Relaxed structures from a DFT study of O2 adsorbed on Mo/Si-terminated tetragonal MoSi2(110)

They can include metastable forms and reference structures, such as a clean host or a free molecule. Learned potentials proposed many of the starting structures, and made any amorphous part.

A slab (Mo28O2Si56), relaxed in rev-vdW-DF2 with the first 42 atoms held:
86
Lattice="12.0174 0 0 -6.0044 10.4182 0 0 0 22.5" pbc="T T F"
Si 10.746 0.245 6
Mo 8.155 0.744 6
Si 5.564 1.243 6
Si 3.021 1.733 6
Mo 0.43 2.232 6
Si 9.857 2.732 6
Si 7.314 3.222 6
Mo 4.723 3.721 6
Si 2.132 4.22 6
Si -0.411 4.71 6
Mo -3.002 5.209 6
Si 6.424 5.708 6
Si 3.881 6.198 6
Mo 1.29 6.697 6
Si -1.301 7.197 6
Si -3.844 7.686 6
Mo 5.583 8.186 6
Si 2.992 8.685 6
Si 0.449 9.175 6
Mo -2.142 9.674 6
Si -4.733 10.173 6
Mo 0 0 8.274
Si 9.426 0.499 8.274
Si 6.884 0.989 8.274
Mo 4.293 1.488 8.274
Si 1.702 1.988 8.274
Si -0.841 2.477 8.274
Mo 8.585 2.977 8.274
Si 5.994 3.476 8.274
Si 3.451 3.966 8.274
Mo 0.86 4.465 8.274
Si -1.731 4.964 8.274
Si 7.744 5.454 8.274
Mo 5.153 5.953 8.274
Si 2.562 6.452 8.274
Si 0.019 6.942 8.274
Mo -2.572 7.441 8.274
Si 6.854 7.941 8.274
Si 4.312 8.431 8.274
Mo 1.721 8.93 8.274
Si -0.871 9.429 8.274
Si -3.413 9.919 8.274
Mo 8.157 0.747 10.528
Mo 4.721 3.718 10.522
Mo -3.006 5.214 10.511
Mo 1.29 6.694 10.518
Mo 5.585 8.181 10.513
Mo -2.137 9.675 10.508
Si 10.749 0.244 10.576
Si 5.569 1.242 10.568
Si 3.021 1.732 10.553
Mo 0.428 2.248 10.559
Si 9.853 2.739 10.568
Si 7.306 3.222 10.57
Si 2.129 4.226 10.577
Si -0.395 4.713 10.593
Si 6.424 5.707 10.568
Si 3.88 6.201 10.562
Si -1.296 7.201 10.555
Si -3.848 7.689 10.563
Si 2.994 8.686 10.562
Si 0.451 9.18 10.565
Si -4.733 10.164 10.56
Mo 4.28 1.485 12.707
Mo 8.581 2.992 12.708
Mo 5.139 5.947 12.71
Mo -2.565 7.439 12.7
Mo 1.721 8.924 12.71
Mo 6.025 10.387 12.715
Si 9.406 0.486 12.845
Si 6.91 0.985 12.84
Si 1.734 1.874 12.786
Si 3.469 3.962 12.803
Si -1.797 4.975 12.765
Si 7.749 5.456 12.834
Si 2.535 6.459 12.814
Si 0.022 6.97 12.811
Si 6.837 7.911 12.82
Si 4.327 8.415 12.816
Si -0.887 9.441 12.821
Si -3.394 9.889 12.81
Si 5.963 3.477 12.854
Mo 0.833 4.486 12.882
Si -0.928 2.364 12.966
O -0.661 2.7 14.675
O 0.25 3.829 14.655

A slab (Mo28O2Si56), relaxed in rev-vdW-DF2 with the first 42 atoms held:
86
Lattice="12.0174 0 0 -6.0044 10.4182 0 0 0 22.5" pbc="T T F"
Si 10.746 0.245 6
Mo 8.155 0.744 6
Si 5.564 1.243 6
Si 3.021 1.733 6
Mo 0.43 2.232 6
Si 9.857 2.732 6
Si 7.314 3.222 6
Mo 4.723 3.721 6
Si 2.132 4.22 6
Si -0.411 4.71 6
Mo -3.002 5.209 6
Si 6.424 5.708 6
Si 3.881 6.198 6
Mo 1.29 6.697 6
Si -1.301 7.197 6
Si -3.844 7.686 6
Mo 5.583 8.186 6
Si 2.992 8.685 6
Si 0.449 9.175 6
Mo -2.142 9.674 6
Si -4.733 10.173 6
Mo 0 0 8.274
Si 9.426 0.499 8.274
Si 6.884 0.989 8.274
Mo 4.293 1.488 8.274
Si 1.702 1.988 8.274
Si -0.841 2.477 8.274
Mo 8.585 2.977 8.274
Si 5.994 3.476 8.274
Si 3.451 3.966 8.274
Mo 0.86 4.465 8.274
Si -1.731 4.964 8.274
Si 7.744 5.454 8.274
Mo 5.153 5.953 8.274
Si 2.562 6.452 8.274
Si 0.019 6.942 8.274
Mo -2.572 7.441 8.274
Si 6.854 7.941 8.274
Si 4.312 8.431 8.274
Mo 1.721 8.93 8.274
Si -0.871 9.429 8.274
Si -3.413 9.919 8.274
Mo 8.157 0.731 10.486
Mo 0.43 2.239 10.526
Mo 4.725 3.721 10.52
Si 6.421 5.695 10.546
Mo 1.292 6.697 10.531
Si -3.859 7.699 10.533
Mo 5.58 8.183 10.501
Si 3.009 8.68 10.544
Mo -2.137 9.673 10.545
Si 10.744 0.238 10.555
Si 5.57 1.236 10.566
Si 3.021 1.737 10.573
Si 9.857 2.712 10.564
Si 7.313 3.202 10.565
Si 2.13 4.222 10.592
Si -0.405 4.707 10.564
Mo 9.009 5.199 10.556
Si 3.889 6.198 10.574
Si -1.296 7.196 10.591
Si 0.445 9.164 10.58
Si -4.727 10.179 10.572
Mo 12.012 0 12.706
Mo 4.295 1.499 12.723
Mo 8.589 2.941 12.725
Mo 5.203 5.946 12.724
Mo -2.612 7.472 12.701
Mo 1.78 8.954 12.675
Si 9.427 0.526 12.781
Si 6.951 1.02 12.808
Si 1.667 2 12.845
Si -0.809 2.48 12.834
Si 5.986 3.473 12.817
Si 3.501 3.987 12.843
Mo 0.845 4.51 12.754
Si -1.703 5.037 12.831
Si 7.735 5.544 12.839
Si 2.593 6.462 12.833
Si 6.856 7.959 12.776
Si 4.366 8.419 12.832
Si -3.412 9.979 12.849
Si -0.746 9.616 12.894
Si 0.136 6.998 12.967
O -1.028 8.166 13.882
O 8.883 4.718 13.967

A slab (Mo28O2Si56), relaxed in rev-vdW-DF2 with the first 42 atoms held:
86
Lattice="12.0174 0 0 -6.0044 10.4182 0 0 0 22.5" pbc="T T F"
Si 10.746 0.245 6
Mo 8.155 0.744 6
Si 5.564 1.243 6
Si 3.021 1.733 6
Mo 0.43 2.232 6
Si 9.857 2.732 6
Si 7.314 3.222 6
Mo 4.723 3.721 6
Si 2.132 4.22 6
Si -0.411 4.71 6
Mo -3.002 5.209 6
Si 6.424 5.708 6
Si 3.881 6.198 6
Mo 1.29 6.697 6
Si -1.301 7.197 6
Si -3.844 7.686 6
Mo 5.583 8.186 6
Si 2.992 8.685 6
Si 0.449 9.175 6
Mo -2.142 9.674 6
Si -4.733 10.173 6
Mo 0 0 8.274
Si 9.426 0.499 8.274
Si 6.884 0.989 8.274
Mo 4.293 1.488 8.274
Si 1.702 1.988 8.274
Si -0.841 2.477 8.274
Mo 8.585 2.977 8.274
Si 5.994 3.476 8.274
Si 3.451 3.966 8.274
Mo 0.86 4.465 8.274
Si -1.731 4.964 8.274
Si 7.744 5.454 8.274
Mo 5.153 5.953 8.274
Si 2.562 6.452 8.274
Si 0.019 6.942 8.274
Mo -2.572 7.441 8.274
Si 6.854 7.941 8.274
Si 4.312 8.431 8.274
Mo 1.721 8.93 8.274
Si -0.871 9.429 8.274
Si -3.413 9.919 8.274
Mo 8.152 0.719 10.482
Si 5.568 1.245 10.545
Mo 0.422 2.238 10.528
Mo 4.718 3.715 10.521
Mo 1.296 6.697 10.505
Si -1.289 7.205 10.541
Mo 5.59 8.179 10.534
Si 2.996 8.674 10.548
Si 0.453 9.175 10.543
Mo -2.135 9.692 10.498
Si 10.746 0.237 10.557
Si 3.007 1.741 10.561
Si 9.85 2.707 10.573
Si 7.31 3.207 10.585
Si 2.122 4.227 10.589
Si -0.417 4.708 10.557
Mo 9.007 5.208 10.602
Si 6.431 5.709 10.583
Si 3.878 6.191 10.557
Si -3.841 7.708 10.604
Si -4.733 10.172 10.568
Mo 4.294 1.499 12.686
Mo 8.579 2.873 12.737
Mo 0.805 4.502 12.739
Mo 5.123 5.924 12.704
Mo -2.486 7.601 12.726
Mo 1.719 8.936 12.699
Mo 6.004 10.392 12.716
Si 9.409 0.484 12.765
Si 6.883 0.976 12.765
Si -0.821 2.46 12.838
Si 5.97 3.451 12.828
Si 3.453 3.949 12.841
Si 2.527 6.448 12.82
Si 0.015 7.016 12.779
Si 4.258 8.423 12.826
Si -0.841 9.479 12.777
Si -3.413 9.985 12.794
Si 1.665 2.005 12.853
Si -1.744 5.011 12.859
Si 7.666 5.494 13.032
Si 6.624 7.97 13.07
O 7.905 7.051 13.919
O 8.881 4.621 13.983

A slab (Mo28O2Si56), relaxed in rev-vdW-DF2 with the first 42 atoms held:
86
Lattice="12.0174 0 0 -6.0044 10.4182 0 0 0 22.5" pbc="T T F"
Si 10.746 0.245 6
Mo 8.155 0.744 6
Si 5.564 1.243 6
Si 3.021 1.733 6
Mo 0.43 2.232 6
Si 9.857 2.732 6
Si 7.314 3.222 6
Mo 4.723 3.721 6
Si 2.132 4.22 6
Si -0.411 4.71 6
Mo -3.002 5.209 6
Si 6.424 5.708 6
Si 3.881 6.198 6
Mo 1.29 6.697 6
Si -1.301 7.197 6
Si -3.844 7.686 6
Mo 5.583 8.186 6
Si 2.992 8.685 6
Si 0.449 9.175 6
Mo -2.142 9.674 6
Si -4.733 10.173 6
Mo 0 0 8.274
Si 9.426 0.499 8.274
Si 6.884 0.989 8.274
Mo 4.293 1.488 8.274
Si 1.702 1.988 8.274
Si -0.841 2.477 8.274
Mo 8.585 2.977 8.274
Si 5.994 3.476 8.274
Si 3.451 3.966 8.274
Mo 0.86 4.465 8.274
Si -1.731 4.964 8.274
Si 7.744 5.454 8.274
Mo 5.153 5.953 8.274
Si 2.562 6.452 8.274
Si 0.019 6.942 8.274
Mo -2.572 7.441 8.274
Si 6.854 7.941 8.274
Si 4.312 8.431 8.274
Mo 1.721 8.93 8.274
Si -0.871 9.429 8.274
Si -3.413 9.919 8.274
Mo 0.43 2.23 10.521
Mo 4.72 3.726 10.511
Mo 9.015 5.206 10.518
Mo 1.293 6.692 10.513
Mo 5.589 8.186 10.508
Mo -2.139 9.677 10.528
Si 10.747 0.243 10.553
Mo 8.153 0.759 10.559
Si 5.561 1.251 10.567
Si 3.014 1.734 10.569
Si 9.855 2.737 10.577
Si 7.33 3.224 10.593
Si 2.132 4.218 10.568
Si -0.412 4.712 10.562
Si 6.43 5.712 10.555
Si 3.878 6.2 10.563
Si -1.298 7.198 10.562
Si -3.841 7.692 10.565
Si 2.993 8.676 10.559
Si 0.453 9.173 10.576
Si -4.727 10.172 10.567
Mo 4.291 1.504 12.707
Mo 0.847 4.458 12.71
Mo 5.161 5.95 12.7
Mo -2.57 7.435 12.71
Mo 1.734 8.898 12.715
Mo 6.002 10.415 12.707
Si 9.46 0.385 12.786
Si -0.823 2.474 12.803
Si 5.929 3.487 12.765
Si 3.458 3.967 12.834
Si -1.756 4.971 12.814
Si 7.748 5.482 12.81
Si 2.546 6.422 12.82
Si 0.036 6.926 12.816
Si 6.839 7.952 12.821
Si 4.333 8.4 12.81
Si -0.89 9.416 12.845
Si -3.386 9.915 12.84
Si 1.672 1.988 12.854
Mo 8.559 2.998 12.882
Si 6.797 0.875 12.967
O 7.065 1.211 14.676
O 7.974 2.343 14.654
